Relaxed structures from a DFT study of a single Cu adatom on Cu(100) with Ir in a quarter of its top layer

They can include metastable forms and reference structures, such as a clean host or a free molecule. Learned potentials proposed many of the starting structures, and made any amorphous part.

A clean slab (Cu76Ir4), relaxed in r2SCAN+rVV10 with the first 32 atoms held:
80
Lattice="10.0709 0 0 0 10.0709 0 0 0 22.6" pbc="T T F"
Cu 0 0 2
Cu 2.518 0 2
Cu 5.035 0 2
Cu 7.553 0 2
Cu 0 2.518 2
Cu 2.518 2.518 2
Cu 5.035 2.518 2
Cu 7.553 2.518 2
Cu 0 5.035 2
Cu 2.518 5.035 2
Cu 5.035 5.035 2
Cu 7.553 5.035 2
Cu 0 7.553 2
Cu 2.518 7.553 2
Cu 5.035 7.553 2
Cu 7.553 7.553 2
Cu 1.259 1.259 3.78
Cu 3.776 1.259 3.78
Cu 6.294 1.259 3.78
Cu 8.812 1.259 3.78
Cu 1.259 3.776 3.78
Cu 3.776 3.776 3.78
Cu 6.294 3.776 3.78
Cu 8.812 3.776 3.78
Cu 1.259 6.294 3.78
Cu 3.776 6.294 3.78
Cu 6.294 6.294 3.78
Cu 8.812 6.294 3.78
Cu 1.259 8.812 3.78
Cu 3.776 8.812 3.78
Cu 6.294 8.812 3.78
Cu 8.812 8.812 3.78
Cu 0 0 5.556
Cu 2.518 0 5.561
Cu 5.035 0 5.556
Cu 7.553 0 5.561
Cu 0 2.518 5.561
Cu 2.518 2.518 5.57
Cu 5.035 2.518 5.561
Cu 7.553 2.518 5.57
Cu 0 5.035 5.556
Cu 2.518 5.035 5.561
Cu 5.035 5.035 5.556
Cu 7.553 5.035 5.561
Cu 0 7.553 5.561
Cu 2.518 7.553 5.57
Cu 5.035 7.553 5.561
Cu 7.553 7.553 5.57
Cu 1.267 1.267 7.353
Cu 3.768 1.267 7.353
Cu 6.303 1.267 7.353
Cu 8.804 1.267 7.353
Cu 1.267 3.768 7.353
Cu 3.768 3.768 7.353
Cu 6.303 3.768 7.353
Cu 8.804 3.768 7.353
Cu 1.267 6.303 7.353
Cu 3.768 6.303 7.353
Cu 6.303 6.303 7.353
Cu 8.804 6.303 7.353
Cu 1.267 8.804 7.353
Cu 3.768 8.804 7.353
Cu 6.303 8.804 7.353
Cu 8.804 8.804 7.353
Ir 0 0 9.135
Cu 2.518 0 9.147
Ir 5.035 0 9.135
Cu 7.553 0 9.147
Cu 0 2.518 9.147
Cu 2.518 2.518 9.132
Cu 5.035 2.518 9.147
Cu 7.553 2.518 9.132
Ir 0 5.035 9.135
Cu 2.518 5.035 9.147
Ir 5.035 5.035 9.135
Cu 7.553 5.035 9.147
Cu 0 7.553 9.147
Cu 2.518 7.553 9.132
Cu 5.035 7.553 9.147
Cu 7.553 7.553 9.132

A clean slab (Cu76Ir4), relaxed in PBEsol with the first 32 atoms held:
80
Lattice="10.08 0 0 0 10.08 0 0 0 22.6203" pbc="T T F"
Cu 0 0 2.002
Cu 2.52 0 2.002
Cu 5.04 0 2.002
Cu 7.56 0 2.002
Cu 0 2.52 2.002
Cu 2.52 2.52 2.002
Cu 5.04 2.52 2.002
Cu 7.56 2.52 2.002
Cu 0 5.04 2.002
Cu 2.52 5.04 2.002
Cu 5.04 5.04 2.002
Cu 7.56 5.04 2.002
Cu 0 7.56 2.002
Cu 2.52 7.56 2.002
Cu 5.04 7.56 2.002
Cu 7.56 7.56 2.002
Cu 1.26 1.26 3.784
Cu 3.78 1.26 3.784
Cu 6.3 1.26 3.784
Cu 8.82 1.26 3.784
Cu 1.26 3.78 3.784
Cu 3.78 3.78 3.784
Cu 6.3 3.78 3.784
Cu 8.82 3.78 3.784
Cu 1.26 6.3 3.784
Cu 3.78 6.3 3.784
Cu 6.3 6.3 3.784
Cu 8.82 6.3 3.784
Cu 1.26 8.82 3.784
Cu 3.78 8.82 3.784
Cu 6.3 8.82 3.784
Cu 8.82 8.82 3.784
Cu 0 0 5.559
Cu 2.52 0 5.564
Cu 5.04 0 5.559
Cu 7.56 0 5.564
Cu 0 2.52 5.564
Cu 2.52 2.52 5.572
Cu 5.04 2.52 5.564
Cu 7.56 2.52 5.572
Cu 0 5.04 5.559
Cu 2.52 5.04 5.564
Cu 5.04 5.04 5.559
Cu 7.56 5.04 5.564
Cu 0 7.56 5.564
Cu 2.52 7.56 5.572
Cu 5.04 7.56 5.564
Cu 7.56 7.56 5.572
Cu 1.268 1.268 7.354
Cu 3.772 1.268 7.354
Cu 6.308 1.268 7.354
Cu 8.812 1.268 7.354
Cu 1.268 3.772 7.354
Cu 3.772 3.772 7.354
Cu 6.308 3.772 7.354
Cu 8.812 3.772 7.354
Cu 1.268 6.308 7.354
Cu 3.772 6.308 7.354
Cu 6.308 6.308 7.354
Cu 8.812 6.308 7.354
Cu 1.268 8.812 7.354
Cu 3.772 8.812 7.354
Cu 6.308 8.812 7.354
Cu 8.812 8.812 7.354
Ir 0 0 9.13
Cu 2.52 0 9.144
Ir 5.04 0 9.13
Cu 7.56 0 9.144
Cu 0 2.52 9.144
Cu 2.52 2.52 9.127
Cu 5.04 2.52 9.144
Cu 7.56 2.52 9.127
Ir 0 5.04 9.13
Cu 2.52 5.04 9.144
Ir 5.04 5.04 9.13
Cu 7.56 5.04 9.144
Cu 0 7.56 9.144
Cu 2.52 7.56 9.127
Cu 5.04 7.56 9.144
Cu 7.56 7.56 9.127

A clean slab (Cu76Ir4), relaxed in RPBE with the first 32 atoms held:
80
Lattice="10.3891 0 0 0 10.3891 0 0 0 23.3142" pbc="T T F"
Cu 0 0 2.063
Cu 2.597 0 2.063
Cu 5.194 0 2.063
Cu 7.792 0 2.063
Cu 0 2.597 2.063
Cu 2.597 2.597 2.063
Cu 5.194 2.597 2.063
Cu 7.792 2.597 2.063
Cu 0 5.194 2.063
Cu 2.597 5.194 2.063
Cu 5.194 5.194 2.063
Cu 7.792 5.194 2.063
Cu 0 7.792 2.063
Cu 2.597 7.792 2.063
Cu 5.194 7.792 2.063
Cu 7.792 7.792 2.063
Cu 1.299 1.299 3.9
Cu 3.896 1.299 3.9
Cu 6.493 1.299 3.9
Cu 9.09 1.299 3.9
Cu 1.299 3.896 3.9
Cu 3.896 3.896 3.9
Cu 6.493 3.896 3.9
Cu 9.09 3.896 3.9
Cu 1.299 6.493 3.9
Cu 3.896 6.493 3.9
Cu 6.493 6.493 3.9
Cu 9.09 6.493 3.9
Cu 1.299 9.09 3.9
Cu 3.896 9.09 3.9
Cu 6.493 9.09 3.9
Cu 9.09 9.09 3.9
Cu 0 0 5.726
Cu 2.597 0 5.732
Cu 5.194 0 5.726
Cu 7.792 0 5.732
Cu 0 2.597 5.732
Cu 2.597 2.597 5.746
Cu 5.194 2.597 5.732
Cu 7.792 2.597 5.746
Cu 0 5.194 5.726
Cu 2.597 5.194 5.732
Cu 5.194 5.194 5.726
Cu 7.792 5.194 5.732
Cu 0 7.792 5.732
Cu 2.597 7.792 5.746
Cu 5.194 7.792 5.732
Cu 7.792 7.792 5.746
Cu 1.306 1.306 7.579
Cu 3.888 1.306 7.579
Cu 6.501 1.306 7.579
Cu 9.083 1.306 7.579
Cu 1.306 3.888 7.579
Cu 3.888 3.888 7.579
Cu 6.501 3.888 7.579
Cu 9.083 3.888 7.579
Cu 1.306 6.501 7.579
Cu 3.888 6.501 7.579
Cu 6.501 6.501 7.579
Cu 9.083 6.501 7.579
Cu 1.306 9.083 7.579
Cu 3.888 9.083 7.579
Cu 6.501 9.083 7.579
Cu 9.083 9.083 7.579
Ir 0 0 9.368
Cu 2.597 0 9.424
Ir 5.194 0 9.368
Cu 7.792 0 9.424
Cu 0 2.597 9.424
Cu 2.597 2.597 9.401
Cu 5.194 2.597 9.424
Cu 7.792 2.597 9.401
Ir 0 5.194 9.368
Cu 2.597 5.194 9.424
Ir 5.194 5.194 9.368
Cu 7.792 5.194 9.424
Cu 0 7.792 9.424
Cu 2.597 7.792 9.401
Cu 5.194 7.792 9.424
Cu 7.792 7.792 9.401
